Crystal record: RaNiCl6 (R-3m)

This crystal was derived from RaPdCl6 (R-3m; itself a constructed crystal) by replacing Pd by Ni.

The geometry is from r2SCAN (VASP, 450 eV cutoff) under symmetry constraints. Values from the hybrid HSE06 (VASP), PBEsol (VASP) and the machine-learned potential PET-MAD-S 1.6 follow a separate relaxation.

Computing times, on virtual CPUs of a shared Intel Xeon server
Method | k-points | One run
r2SCAN (VASP) | 4×4×4 | 3.4 min on 1 CPU
PBEsol (VASP) | 4×4×4 | 65 s on 1 CPU
r2SCAN+rVV10 (VASP) | 4×4×4 | 4.4 min on 2 CPUs
r2SCANh (VASP) | 3×3×3 | 2.9 min on 16 CPUs
HSE06 (VASP) | 3×3×3 | 2.1 min on 16 CPUs
PET-MAD-S 1.6 | n/a | under 1 s on 1 CPU
One run is the wall time to compute the 8-atom cell from scratch, at fixed geometry with those k-points, plus any analysis of its bands, orbitals and charges, which differs between methods. Semilocal runs correct the energies, forces and stresses of r2SCANh (VASP) and HSE06 (VASP) for a coarse k-mesh, and a single run's time leaves them out.

The properties listed below are for a state with no moment on Ni. Spin-orbit coupling is left out of the properties listed below, though the crystal holds Ra. The HSE06 k-mesh is coarse, which can put its gap about 0.05 eV off.

data_RaNiCl6
_symmetry_space_group_name_H-M 'R-3m'
_symmetry_Int_Tables_number 166
_cell_length_a 9.307
_cell_length_b 9.307
_cell_length_c 8.035
_cell_angle_alpha 90
_cell_angle_beta 90
_cell_angle_gamma 120
loop_
_atom_site_label
_atom_site_fract_x
_atom_site_fract_y
_atom_site_fract_z
Cl1 0.2206 0.4411 0.0051
Ni1 0 0 0.5
Ra1 0 0 0

Ni has 6 Cl at 2.23 Å.

Band gap (eV): r2SCAN gives 0.23, HSE06 gives 1.36, PBEsol gives 0.00
Formation energy (eV/atom): r2SCAN gives −1.394, HSE06 gives −1.223, PBEsol gives −1.206
Volume per atom (Å³): r2SCAN gives 25.12, HSE06 gives 26.06, PBEsol gives 23.92, PET-MAD-S 1.6 gives 25.68
Bulk modulus (GPa): r2SCAN gives 27, PBEsol gives 27, PET-MAD-S 1.6 gives 25
Harmonic-mean hole mass (m_e): HSE06 gives 1.65
Shear modulus (GPa): r2SCAN gives 11, PBEsol gives 10, PET-MAD-S 1.6 gives 13
Debye temperature from elasticity (K): r2SCAN gives 188, PBEsol gives 173, PET-MAD-S 1.6 gives 200

The r2SCAN gap is so narrow that the bands may be crossed or inverted.

At 0 K, PBEsol finds it unstable, with imaginary vibration at the zone centre (down to 42i cm⁻¹).